Relaxed structures from a DFT study of Ir(CH2CHCH2)(CO) adsorbed on Ir(211)

They can include metastable forms and reference structures, such as a clean host or a free molecule. Learned potentials proposed many of the starting structures, and made any amorphous part.

A slab (C4H5Ir73O), relaxed in rev-vdW-DF2 with the first 36 atoms held:
83
Lattice="10.5678 0 0 -2.1136 10.3543 0 0 0 25" pbc="T T F"
Ir 9.511 0.863 6
Ir 7.397 2.589 6
Ir 5.284 4.314 6
Ir 3.17 6.04 6
Ir 1.057 7.766 6
Ir -1.057 9.492 6
Ir 3.523 0 6.788
Ir 1.409 1.726 6.788
Ir -0.705 3.451 6.788
Ir 7.75 5.177 6.788
Ir 5.636 6.903 6.788
Ir 3.523 8.629 6.788
Ir 5.988 0.863 7.575
Ir 3.875 2.589 7.575
Ir 1.761 4.314 7.575
Ir -0.352 6.04 7.575
Ir 8.102 7.766 7.575
Ir 5.988 9.492 7.575
Ir 0 0 8.363
Ir 8.454 1.726 8.363
Ir 6.341 3.451 8.363
Ir 4.227 5.177 8.363
Ir 2.114 6.903 8.363
Ir 0 8.629 8.363
Ir 2.466 0.863 9.151
Ir 0.352 2.589 9.151
Ir 8.806 4.314 9.151
Ir 6.693 6.04 9.151
Ir 4.579 7.766 9.151
Ir 2.466 9.492 9.151
Ir 7.045 0 9.938
Ir 4.932 1.726 9.938
Ir 2.818 3.451 9.938
Ir 0.705 5.177 9.938
Ir -1.409 6.903 9.938
Ir 7.045 8.629 9.938
Ir 9.501 0.85 10.712
Ir 7.389 2.563 10.715
Ir 5.285 4.287 10.694
Ir 3.153 6.026 10.724
Ir 1.035 7.752 10.698
Ir -1.074 9.475 10.717
Ir 1.39 1.702 11.459
Ir 9.85 3.424 11.462
Ir 7.74 5.152 11.457
Ir 5.605 6.874 11.475
Ir 3.506 8.596 11.471
Ir 1.391 10.332 11.457
Ir 1.772 4.314 12.244
Ir 5.981 0.88 12.287
Ir 3.867 2.606 12.268
Ir -0.327 6.037 12.264
Ir 8.11 7.776 12.255
Ir 5.988 9.498 12.257
Ir 8.465 1.728 13.15
Ir 6.344 3.464 13.115
Ir 4.245 5.164 13.123
Ir 0.007 8.619 13.131
Ir 0.001 -0.001 13.152
Ir 2.115 6.916 13.173
Ir 2.447 0.822 13.772
Ir 0.353 2.58 13.783
Ir 8.799 4.303 13.781
Ir 6.724 6.024 13.78
Ir 2.447 9.495 13.78
Ir 4.575 7.741 13.855
Ir 4.908 1.663 14.515
Ir 0.656 5.118 14.516
Ir 9.114 6.833 14.502
Ir 7.001 8.553 14.502
Ir 4.879 10.278 14.507
Ir 2.773 3.364 14.565
Ir 3.141 5.981 15.415
H 5.644 5.036 16.134
H 4.726 2.581 16.408
C 3.683 3.057 16.437
C 4.785 5.365 16.729
C 2.371 7.111 16.664
H 3.036 2.382 17.012
C 3.745 4.434 16.986
O 1.885 7.834 17.43
H 4.999 6.15 17.456
H 3.082 4.615 17.837

A slab (C4H5Ir73O), relaxed in rev-vdW-DF2 with the first 36 atoms held:
83
Lattice="10.5678 0 0 -2.1136 10.3543 0 0 0 25" pbc="T T F"
Ir 9.511 0.863 6
Ir 7.397 2.589 6
Ir 5.284 4.314 6
Ir 3.17 6.04 6
Ir 1.057 7.766 6
Ir -1.057 9.492 6
Ir 3.523 0 6.788
Ir 1.409 1.726 6.788
Ir -0.705 3.451 6.788
Ir 7.75 5.177 6.788
Ir 5.636 6.903 6.788
Ir 3.523 8.629 6.788
Ir 5.988 0.863 7.575
Ir 3.875 2.589 7.575
Ir 1.761 4.314 7.575
Ir -0.352 6.04 7.575
Ir 8.102 7.766 7.575
Ir 5.988 9.492 7.575
Ir 0 0 8.363
Ir 8.454 1.726 8.363
Ir 6.341 3.451 8.363
Ir 4.227 5.177 8.363
Ir 2.114 6.903 8.363
Ir 0 8.629 8.363
Ir 2.466 0.863 9.151
Ir 0.352 2.589 9.151
Ir 8.806 4.314 9.151
Ir 6.693 6.04 9.151
Ir 4.579 7.766 9.151
Ir 2.466 9.492 9.151
Ir 7.045 0 9.938
Ir 4.932 1.726 9.938
Ir 2.818 3.451 9.938
Ir 0.705 5.177 9.938
Ir -1.409 6.903 9.938
Ir 7.045 8.629 9.938
Ir 9.484 0.858 10.694
Ir 7.375 2.575 10.715
Ir 5.273 4.302 10.712
Ir 3.158 6.019 10.717
Ir 1.048 7.742 10.698
Ir -1.067 9.472 10.724
Ir 1.386 1.689 11.475
Ir 9.841 3.437 11.457
Ir 7.726 5.159 11.462
Ir 5.617 6.88 11.459
Ir 3.505 8.606 11.457
Ir 1.38 10.332 11.471
Ir 8.099 7.776 12.245
Ir 6.006 0.859 12.286
Ir 3.88 2.59 12.257
Ir 1.769 4.324 12.255
Ir -0.36 6.064 12.264
Ir 6.008 9.487 12.268
Ir 10.551 0.015 13.124
Ir 8.466 1.731 13.115
Ir 6.341 3.462 13.15
Ir 2.103 6.908 13.131
Ir 4.226 5.178 13.151
Ir 0.013 8.633 13.171
Ir 0.33 2.615 13.78
Ir 8.796 4.305 13.781
Ir 6.685 6.04 13.784
Ir 4.543 7.74 13.772
Ir 2.473 9.473 13.78
Ir 2.442 0.854 13.855
Ir 4.867 1.659 14.507
Ir 2.753 3.392 14.502
Ir 0.644 5.119 14.502
Ir 9.111 6.843 14.516
Ir 4.874 10.318 14.514
Ir 6.968 8.568 14.566
Ir -1.106 9.448 15.415
H 10.153 1.356 16.144
C 6.499 9.392 16.445
H 5.822 10.314 16.414
C 0.084 0.58 16.735
C 0.159 8.916 16.659
H 5.968 8.621 17.017
C 7.837 9.728 16.993
O 0.966 8.579 17.421
H 0.813 0.948 17.458
H 8.149 9.113 17.843

A slab (C4H5Ir73O), relaxed in rev-vdW-DF2 with the first 36 atoms held:
83
Lattice="10.5678 0 0 -2.1136 10.3543 0 0 0 25" pbc="T T F"
Ir 9.511 0.863 6
Ir 7.397 2.589 6
Ir 5.284 4.314 6
Ir 3.17 6.04 6
Ir 1.057 7.766 6
Ir -1.057 9.492 6
Ir 3.523 0 6.788
Ir 1.409 1.726 6.788
Ir -0.705 3.451 6.788
Ir 7.75 5.177 6.788
Ir 5.636 6.903 6.788
Ir 3.523 8.629 6.788
Ir 5.988 0.863 7.575
Ir 3.875 2.589 7.575
Ir 1.761 4.314 7.575
Ir -0.352 6.04 7.575
Ir 8.102 7.766 7.575
Ir 5.988 9.492 7.575
Ir 0 0 8.363
Ir 8.454 1.726 8.363
Ir 6.341 3.451 8.363
Ir 4.227 5.177 8.363
Ir 2.114 6.903 8.363
Ir 0 8.629 8.363
Ir 2.466 0.863 9.151
Ir 0.352 2.589 9.151
Ir 8.806 4.314 9.151
Ir 6.693 6.04 9.151
Ir 4.579 7.766 9.151
Ir 2.466 9.492 9.151
Ir 7.045 0 9.938
Ir 4.932 1.726 9.938
Ir 2.818 3.451 9.938
Ir 0.705 5.177 9.938
Ir -1.409 6.903 9.938
Ir 7.045 8.629 9.938
Ir 9.496 0.842 10.722
Ir 7.371 2.577 10.688
Ir 5.263 4.302 10.716
Ir 3.159 6.028 10.714
Ir 1.045 7.746 10.714
Ir -1.061 9.466 10.697
Ir 1.383 1.701 11.476
Ir 9.844 3.418 11.462
Ir 7.729 5.158 11.454
Ir 5.62 6.884 11.46
Ir 3.512 8.602 11.46
Ir 1.397 10.33 11.461
Ir 6.008 0.86 12.261
Ir 3.878 2.601 12.258
Ir 1.761 4.308 12.258
Ir -0.35 6.05 12.266
Ir 8.096 7.782 12.275
Ir 6.012 9.47 12.286
Ir 8.433 1.748 13.088
Ir 6.336 3.452 13.126
Ir 2.111 6.907 13.144
Ir -0.007 8.641 13.121
Ir -2.094 10.348 13.126
Ir 4.226 5.186 13.157
Ir 2.485 0.846 13.787
Ir 8.788 4.31 13.771
Ir 6.687 6.003 13.765
Ir 4.549 7.766 13.78
Ir 2.475 9.489 13.786
Ir 0.328 2.563 13.858
Ir 4.883 1.665 14.502
Ir 2.765 3.374 14.506
Ir 0.643 5.104 14.501
Ir 9.145 6.812 14.494
Ir 4.899 10.351 14.533
Ir 7.005 8.548 14.624
Ir 9.451 0.846 15.404
H 8.837 7.91 16.613
C 7.954 8.584 16.604
C 8.76 2.012 16.657
C 6.663 7.987 16.693
H 6.577 6.906 16.814
C 8.204 10.003 16.947
H -1.297 10.272 16.901
H 5.84 8.57 17.115
O 8.309 2.749 17.431
H 7.785 10.273 17.926

A slab (C4H5Ir73O), relaxed in rev-vdW-DF2 with the first 36 atoms held:
83
Lattice="10.5678 0 0 -2.1136 10.3543 0 0 0 25" pbc="T T F"
Ir 9.511 0.863 6
Ir 7.397 2.589 6
Ir 5.284 4.314 6
Ir 3.17 6.04 6
Ir 1.057 7.766 6
Ir -1.057 9.492 6
Ir 3.523 0 6.788
Ir 1.409 1.726 6.788
Ir -0.705 3.451 6.788
Ir 7.75 5.177 6.788
Ir 5.636 6.903 6.788
Ir 3.523 8.629 6.788
Ir 5.988 0.863 7.575
Ir 3.875 2.589 7.575
Ir 1.761 4.314 7.575
Ir -0.352 6.04 7.575
Ir 8.102 7.766 7.575
Ir 5.988 9.492 7.575
Ir 0 0 8.363
Ir 8.454 1.726 8.363
Ir 6.341 3.451 8.363
Ir 4.227 5.177 8.363
Ir 2.114 6.903 8.363
Ir 0 8.629 8.363
Ir 2.466 0.863 9.151
Ir 0.352 2.589 9.151
Ir 8.806 4.314 9.151
Ir 6.693 6.04 9.151
Ir 4.579 7.766 9.151
Ir 2.466 9.492 9.151
Ir 7.045 0 9.938
Ir 4.932 1.726 9.938
Ir 2.818 3.451 9.938
Ir 0.705 5.177 9.938
Ir -1.409 6.903 9.938
Ir 7.045 8.629 9.938
Ir 9.507 0.835 10.693
Ir 7.381 2.571 10.715
Ir 5.26 4.304 10.697
Ir 3.151 6.026 10.72
Ir 1.046 7.752 10.714
Ir -1.064 9.468 10.718
Ir 1.393 1.705 11.454
Ir 9.838 3.426 11.464
Ir 7.727 5.14 11.483
Ir 5.611 6.884 11.466
Ir 3.499 8.612 11.461
Ir 1.394 10.332 11.459
Ir 5.983 0.875 12.255
Ir 3.893 2.592 12.27
Ir 1.774 4.332 12.268
Ir -0.356 6.035 12.259
Ir 8.11 7.771 12.258
Ir 5.988 9.504 12.264
Ir 0.003 -0.001 13.129
Ir 8.478 1.709 13.075
Ir 6.325 3.47 13.14
Ir 4.227 5.17 13.116
Ir 2.118 6.912 13.149
Ir 0.009 8.629 13.155
Ir 2.436 0.838 13.768
Ir 0.361 2.581 13.779
Ir 6.671 6.056 13.792
Ir 4.575 7.777 13.786
Ir 2.47 9.493 13.792
Ir 8.783 4.277 13.857
Ir 2.75 3.356 14.535
Ir 0.633 5.12 14.503
Ir 9.094 6.834 14.503
Ir 6.997 8.565 14.506
Ir 4.918 10.324 14.531
Ir 4.862 1.679 14.595
Ir 7.384 2.514 15.401
C 3.601 3.599 16.438
H 3.99 4.623 16.53
C 8.702 2.085 16.627
C 4.633 2.543 16.586
C 6.012 2.899 16.991
H 4.251 1.622 17.058
H 2.719 3.448 17.084
H 6.164 3.987 17.109
O 9.535 1.799 17.382
H 6.34 2.359 17.888

A slab (C4H5Ir73O), relaxed in rev-vdW-DF2 with the first 36 atoms held:
83
Lattice="10.5678 0 0 -2.1136 10.3543 0 0 0 25" pbc="T T F"
Ir 9.511 0.863 6
Ir 7.397 2.589 6
Ir 5.284 4.314 6
Ir 3.17 6.04 6
Ir 1.057 7.766 6
Ir -1.057 9.492 6
Ir 3.523 0 6.788
Ir 1.409 1.726 6.788
Ir -0.705 3.451 6.788
Ir 7.75 5.177 6.788
Ir 5.636 6.903 6.788
Ir 3.523 8.629 6.788
Ir 5.988 0.863 7.575
Ir 3.875 2.589 7.575
Ir 1.761 4.314 7.575
Ir -0.352 6.04 7.575
Ir 8.102 7.766 7.575
Ir 5.988 9.492 7.575
Ir 0 0 8.363
Ir 8.454 1.726 8.363
Ir 6.341 3.451 8.363
Ir 4.227 5.177 8.363
Ir 2.114 6.903 8.363
Ir 0 8.629 8.363
Ir 2.466 0.863 9.151
Ir 0.352 2.589 9.151
Ir 8.806 4.314 9.151
Ir 6.693 6.04 9.151
Ir 4.579 7.766 9.151
Ir 2.466 9.492 9.151
Ir 7.045 0 9.938
Ir 4.932 1.726 9.938
Ir 2.818 3.451 9.938
Ir 0.705 5.177 9.938
Ir -1.409 6.903 9.938
Ir 7.045 8.629 9.938
Ir 9.502 0.842 10.714
Ir 7.387 2.568 10.717
Ir 5.267 4.298 10.723
Ir 3.15 6.026 10.696
Ir 1.04 7.753 10.712
Ir -1.071 9.476 10.721
Ir 1.395 1.7 11.461
Ir 9.855 3.427 11.456
Ir 7.72 5.153 11.478
Ir 5.624 6.87 11.473
Ir 3.503 8.61 11.459
Ir 1.388 10.33 11.456
Ir 5.98 0.88 12.27
Ir 3.88 2.574 12.253
Ir 1.782 4.311 12.257
Ir -0.348 6.051 12.251
Ir 8.091 7.739 12.269
Ir 5.994 9.493 12.261
Ir 8.459 1.733 13.13
Ir 6.376 3.422 13.098
Ir 4.204 5.194 13.114
Ir 2.119 6.904 13.123
Ir 0.017 0.004 13.154
Ir 0.006 8.631 13.155
Ir 2.47 0.857 13.78
Ir 0.338 2.576 13.779
Ir 8.841 4.3 13.783
Ir 4.565 7.768 13.777
Ir 2.46 9.475 13.772
Ir 6.686 6.02 14.029
Ir 2.774 3.418 14.527
Ir 0.669 5.107 14.5
Ir -1.396 6.837 14.504
Ir 6.993 8.618 14.502
Ir 4.902 10.272 14.49
Ir 4.909 1.645 14.618
Ir 5.159 4.247 15.332
C 6.412 5.683 16.03
C 5.246 1.443 16.707
H 6.015 0.688 16.93
H 4.272 1.133 17.114
C 5.649 2.811 17.055
O 6.811 6.103 17.063
H 6.717 2.986 17.223
C 4.722 3.823 17.418
H 3.674 3.542 17.553
H 5.065 4.659 18.03

A slab (C4H5Ir73O), relaxed in rev-vdW-DF2 with the first 36 atoms held:
83
Lattice="10.5678 0 0 -2.1136 10.3543 0 0 0 25" pbc="T T F"
Ir 9.511 0.863 6
Ir 7.397 2.589 6
Ir 5.284 4.314 6
Ir 3.17 6.04 6
Ir 1.057 7.766 6
Ir -1.057 9.492 6
Ir 3.523 0 6.788
Ir 1.409 1.726 6.788
Ir -0.705 3.451 6.788
Ir 7.75 5.177 6.788
Ir 5.636 6.903 6.788
Ir 3.523 8.629 6.788
Ir 5.988 0.863 7.575
Ir 3.875 2.589 7.575
Ir 1.761 4.314 7.575
Ir -0.352 6.04 7.575
Ir 8.102 7.766 7.575
Ir 5.988 9.492 7.575
Ir 0 0 8.363
Ir 8.454 1.726 8.363
Ir 6.341 3.451 8.363
Ir 4.227 5.177 8.363
Ir 2.114 6.903 8.363
Ir 0 8.629 8.363
Ir 2.466 0.863 9.151
Ir 0.352 2.589 9.151
Ir 8.806 4.314 9.151
Ir 6.693 6.04 9.151
Ir 4.579 7.766 9.151
Ir 2.466 9.492 9.151
Ir 7.045 0 9.938
Ir 4.932 1.726 9.938
Ir 2.818 3.451 9.938
Ir 0.705 5.177 9.938
Ir -1.409 6.903 9.938
Ir 7.045 8.629 9.938
Ir 9.505 0.837 10.697
Ir 7.383 2.569 10.715
Ir 5.257 4.305 10.693
Ir 3.149 6.028 10.718
Ir 1.046 7.753 10.714
Ir -1.067 9.47 10.72
Ir 1.395 1.697 11.466
Ir 9.832 3.422 11.483
Ir 7.73 5.147 11.464
Ir 5.619 6.883 11.454
Ir 3.504 8.609 11.459
Ir 1.397 10.328 11.462
Ir 6.001 0.86 12.255
Ir 3.887 2.591 12.264
Ir 1.765 4.323 12.258
Ir -0.356 6.035 12.26
Ir 8.117 7.782 12.268
Ir 5.988 9.51 12.27
Ir 8.475 1.714 13.139
Ir 6.319 3.472 13.075
Ir 4.226 5.18 13.128
Ir 0.008 8.635 13.15
Ir 8.447 10.353 13.117
Ir 2.112 6.912 13.155
Ir 2.478 0.86 13.786
Ir 0.372 2.571 13.792
Ir 6.684 6.047 13.778
Ir 4.561 7.732 13.768
Ir 2.467 9.496 13.791
Ir 8.775 4.284 13.857
Ir 4.905 1.707 14.531
Ir 2.766 3.391 14.506
Ir 0.65 5.099 14.503
Ir 9.118 6.821 14.503
Ir 6.964 8.543 14.535
Ir 4.9 10.275 14.595
Ir 7.329 2.561 15.401
C 7.037 9.423 16.438
H 7.966 10.005 16.531
C 6.649 3.762 16.632
C 5.798 10.226 16.585
C 7.986 1.294 16.991
H 9.021 1.661 17.11
H 7.061 8.528 17.084
H 4.971 9.67 17.056
O 6.205 4.518 17.392
H 7.39 1.506 17.887
